Relaxed structures: P4/nmm SrHCl(001) on P42/mnm SnO2(110)

5 cells of SrHCl(001) on 4 of SnO2(110), with [2-10] along [1-12]; the film is strained by +4.1% and −0.8% in the plane and −1.6% along its normal. The learned potential PET-MAD placed the film on the substrate, for up to three pairs of terminations. DFT then relaxed up to 6 Å on each side of the interface, with the rest of the substrate held and the rest of the film rigid, and the same atoms of each slab alone.

The interface (30 Cl, 30 H, 96 O, 48 Sn and 30 Sr atoms), relaxed in r2SCAN+rVV10:
234
Lattice="6.4097 6.7203 0 -6.4097 6.7203 0 0 0 53.76" pbc="T T F"
O -0.001 0 7.059
O -3.206 6.721 7.059
O -0.001 6.721 7.059
O 3.204 6.721 7.059
O -1.602 2.111 8.232
O 1.602 2.111 8.232
O -1.603 4.6 8.23
O 1.602 4.6 8.23
Sn -4.808 6.716 8.225
Sn -1.603 6.716 8.225
Sn 1.602 6.716 8.225
Sn 4.807 6.716 8.225
O -1.602 8.831 8.232
O 1.602 8.831 8.232
O -1.603 11.32 8.23
O 1.602 11.32 8.23
Sn -0.001 3.356 8.495
Sn -3.206 10.076 8.495
Sn -0.001 10.076 8.495
Sn 3.204 10.076 8.495
O -3.203 6.716 9.672
O 0.001 6.716 9.672
O 3.206 6.716 9.672
O 0.001 13.437 9.672
O -0.001 3.359 10.488
O 3.204 3.359 10.488
O 0 10.08 10.488
O 3.204 10.08 10.488
Sn -3.205 6.718 11.719
Sn 0 6.718 11.719
Sn 3.205 6.718 11.719
Sn 0 13.438 11.719
Sn -1.603 3.358 11.808
Sn 1.602 3.358 11.808
O -4.807 5.403 11.767
O -1.602 5.403 11.767
O 1.602 5.403 11.767
O 4.807 5.403 11.767
O -4.807 8.033 11.765
O -1.602 8.033 11.765
O 1.602 8.033 11.765
O 4.807 8.033 11.765
Sn -1.603 10.078 11.808
Sn 1.602 10.078 11.808
O -3.205 3.36 13.065
O 0 3.36 13.065
O 3.205 3.36 13.065
O 0 10.08 13.065
O 0 0 13.813
O -3.205 6.72 13.813
O 0 6.72 13.813
O 3.205 6.72 13.813
O -1.602 2.054 15.119
O 1.602 2.054 15.119
Sn -3.205 3.36 15.119
Sn 0 3.36 15.119
Sn 3.205 3.36 15.119
O -1.602 4.666 15.119
O 1.602 4.666 15.119
Sn -4.807 6.72 15.119
Sn -1.602 6.72 15.119
Sn 1.602 6.72 15.119
Sn 4.807 6.72 15.119
O -1.602 8.774 15.119
O 1.602 8.774 15.119
Sn 0 10.08 15.119
O -1.602 11.386 15.119
O 1.602 11.386 15.119
O 0 0 16.425
O -3.205 6.72 16.425
O 0 6.72 16.425
O 3.205 6.72 16.425
O -3.205 3.36 17.173
O 0 3.36 17.173
O 3.205 3.36 17.173
O 0 10.08 17.173
Sn 0 0 18.479
Sn -1.602 3.36 18.479
Sn 1.602 3.36 18.479
O -4.807 5.414 18.479
O -1.602 5.414 18.479
O 1.602 5.414 18.479
O 4.807 5.414 18.479
Sn -3.205 6.72 18.479
Sn 0 6.72 18.479
Sn 3.205 6.72 18.479
O -4.807 8.026 18.479
O -1.602 8.026 18.479
O 1.602 8.026 18.479
O 4.807 8.026 18.479
Sn -1.602 10.08 18.479
Sn 1.602 10.08 18.479
O -3.205 3.36 19.785
O 0 3.36 19.785
O 3.205 3.36 19.785
O 0 10.08 19.785
O 0 0 20.533
O -3.205 6.72 20.533
O 0 6.72 20.533
O 3.205 6.72 20.533
O -1.605 2.047 21.832
O 1.6 2.051 21.823
Sn 3.199 3.362 21.839
O -1.6 4.674 21.832
O 1.598 4.676 21.842
Sn -4.807 6.721 21.762
Sn -1.587 6.721 21.806
Sn 4.792 6.721 21.806
O -1.603 8.771 21.834
O 1.607 8.766 21.842
Sn 0.006 10.079 21.84
O -1.602 11.391 21.834
O 1.605 11.39 21.822
Sn -3.2 3.362 21.886
Sn -0.005 3.359 21.885
Sn 1.602 6.721 21.855
O 0.015 0.025 23.074
O -3.22 6.695 23.074
O -0.019 6.708 23.165
O 3.224 6.732 23.165
O -0.019 3.344 23.939
O -3.186 3.38 23.94
O 3.183 3.353 23.871
O 0.022 10.09 23.872
Sn -6.389 6.732 25.046
Sn -3.225 6.711 25.046
O 4.877 5.454 25.169
Sn -0.021 6.738 25.219
Sn 3.227 6.704 25.219
O -1.671 7.989 25.17
Sn -1.603 10.081 25.182
Sn 1.629 3.388 25.293
O -4.816 5.45 25.264
O 1.593 5.465 25.264
O -4.799 7.993 25.261
O 1.613 7.978 25.264
Sn 1.575 10.055 25.294
Sn -1.602 3.361 25.406
O -1.664 5.454 25.376
O 4.869 7.989 25.375
O 3.286 3.529 26.482
O -0.082 9.914 26.482
O 0.082 3.476 26.553
O 3.123 9.967 26.553
Cl 3.451 6.479 27.765
Cl -0.242 6.964 27.765
Cl -4.17 8.331 28.345
Cl 0.971 11.822 28.353
Cl -1.6 3.359 28.818
Sr -1.6 10.079 28.799
Sr 0.98 4.511 29.002
Sr 2.23 8.928 29.004
Sr -0.308 0.723 29.481
Sr -2.891 5.995 29.48
H 2.949 4.048 30.342
H 0.261 9.39 30.344
H 1.605 6.72 30.357
H -2.106 8.077 30.491
H -1.094 12.083 30.491
H -0.829 5.447 30.599
H 4.04 7.992 30.6
H 0.441 2.696 30.674
H -3.639 4.022 30.676
H -4.804 6.72 30.787
Sr -1.599 3.36 31.917
Sr 3.46 6.033 31.905
Sr -0.25 7.407 31.905
Sr -4.078 8.755 31.932
Sr 0.879 11.404 31.931
Cl -0.318 0.672 32.935
Cl 0.964 4.704 32.935
Cl -2.882 6.048 32.935
Cl 2.246 8.736 32.935
Cl -1.6 10.08 32.935
Cl -1.601 3.36 34.975
Cl 3.527 6.048 34.975
Cl -0.319 7.392 34.975
Cl -4.165 8.736 34.975
Cl 0.963 11.425 34.975
Sr -0.319 0.671 35.986
Sr 0.963 4.704 35.986
Sr -2.883 6.048 35.986
Sr 2.245 8.736 35.986
Sr -1.601 10.08 35.986
H 0.321 2.689 37.37
H -3.525 4.033 37.37
H 2.888 4.03 37.368
H -0.958 5.374 37.368
H -4.804 6.718 37.368
H 1.603 6.721 37.37
H -2.243 8.065 37.37
H 4.17 8.062 37.368
H 0.324 9.406 37.368
H -0.961 12.098 37.37
Sr -1.601 3.36 38.752
Sr 3.527 6.048 38.752
Sr -0.319 7.392 38.752
Sr -4.165 8.736 38.752
Sr 0.963 11.424 38.752
Cl -0.318 0.672 39.764
Cl 0.964 4.704 39.764
Cl -2.882 6.048 39.764
Cl 2.246 8.736 39.764
Cl -1.6 10.08 39.764
Cl -1.601 3.36 41.803
Cl 3.527 6.048 41.803
Cl -0.319 7.392 41.803
Cl -4.165 8.736 41.803
Cl 0.963 11.425 41.803
Sr -0.326 0.673 42.83
Sr 0.956 4.705 42.83
Sr -2.89 6.049 42.83
Sr 2.238 8.738 42.83
Sr -1.608 10.081 42.83
H 0.318 2.693 44.198
H -3.528 4.037 44.198
H 2.882 4.033 44.195
H -0.964 5.377 44.195
H -4.81 6.721 44.195
H 1.599 6.726 44.198
H -2.246 8.069 44.198
H 4.164 8.066 44.195
H 0.318 9.409 44.195
H -0.964 12.102 44.198
Sr -1.603 3.365 45.569
Sr 3.525 6.053 45.569
Sr -0.321 7.397 45.569
Sr -4.166 8.742 45.569
Sr 0.961 11.43 45.569
Cl -0.32 0.681 46.656
Cl 0.962 4.713 46.656
Cl -2.884 6.057 46.656
Cl 2.244 8.745 46.656
Cl -1.602 10.09 46.656

The strained slab of P4/nmm SrHCl(001) alone (30 Cl, 30 H and 30 Sr atoms), relaxed in r2SCAN+rVV10:
90
Lattice="6.4097 6.7203 0 -6.4097 6.7203 0 0 0 32" pbc="T T F"
Cl -1.6 3.362 6.716
Cl 3.529 6.049 6.718
Cl -0.319 7.398 6.716
Cl -4.165 8.741 6.716
Cl 0.964 11.434 6.718
Sr -0.315 0.674 7.799
Sr 0.964 4.705 7.802
Sr -2.88 6.053 7.799
Sr 2.248 8.739 7.803
Sr -1.599 10.086 7.798
H 0.324 2.689 9.175
H -3.522 4.03 9.174
H 2.884 4.035 9.173
H -0.959 5.377 9.173
H -4.805 6.722 9.172
H 1.605 6.72 9.176
H -2.241 8.063 9.176
H 4.167 8.065 9.172
H 0.324 9.412 9.17
H -0.958 12.096 9.175
Sr -1.598 3.36 10.54
Sr 3.529 6.048 10.539
Sr -0.317 7.394 10.538
Sr -4.163 8.736 10.539
Sr 0.966 11.425 10.538
Cl -0.318 0.67 11.564
Cl 0.964 4.702 11.564
Cl -2.882 6.046 11.564
Cl 2.246 8.734 11.564
Cl -1.6 10.078 11.564
Cl -1.601 3.358 13.603
Cl 3.526 6.047 13.603
Cl -0.319 7.391 13.603
Cl -4.165 8.735 13.603
Cl 0.963 11.423 13.603
Sr -0.319 0.67 14.615
Sr 0.963 4.702 14.615
Sr -2.883 6.046 14.615
Sr 2.245 8.734 14.615
Sr -1.601 10.078 14.615
H 0.321 2.687 15.999
H -3.525 4.032 15.999
H 2.887 4.028 15.996
H -0.958 5.372 15.996
H -4.804 6.716 15.996
H 1.603 6.72 15.999
H -2.243 8.064 15.999
H 4.169 8.061 15.996
H 0.324 9.405 15.996
H -0.961 12.096 15.999
Sr -1.601 3.358 17.381
Sr 3.526 6.046 17.381
Sr -0.319 7.39 17.381
Sr -4.165 8.734 17.381
Sr 0.963 11.422 17.381
Cl -0.318 0.67 18.392
Cl 0.964 4.702 18.392
Cl -2.882 6.046 18.392
Cl 2.246 8.734 18.392
Cl -1.6 10.078 18.392
Cl -1.601 3.358 20.432
Cl 3.526 6.047 20.432
Cl -0.319 7.391 20.432
Cl -4.165 8.735 20.432
Cl 0.963 11.423 20.432
Sr -0.326 0.671 21.458
Sr 0.956 4.704 21.458
Sr -2.89 6.048 21.458
Sr 2.238 8.736 21.458
Sr -1.608 10.08 21.458
H 0.317 2.692 22.827
H -3.529 4.036 22.827
H 2.882 4.032 22.823
H -0.964 5.376 22.823
H -4.81 6.72 22.823
H 1.599 6.724 22.827
H -2.247 8.068 22.827
H 4.163 8.064 22.823
H 0.318 9.408 22.823
H -0.965 12.1 22.827
Sr -1.603 3.364 24.197
Sr 3.525 6.052 24.197
Sr -0.321 7.396 24.197
Sr -4.167 8.74 24.197
Sr 0.961 11.428 24.197
Cl -0.32 0.679 25.284
Cl 0.962 4.712 25.284
Cl -2.884 6.056 25.284
Cl 2.244 8.744 25.284
Cl -1.602 10.088 25.284
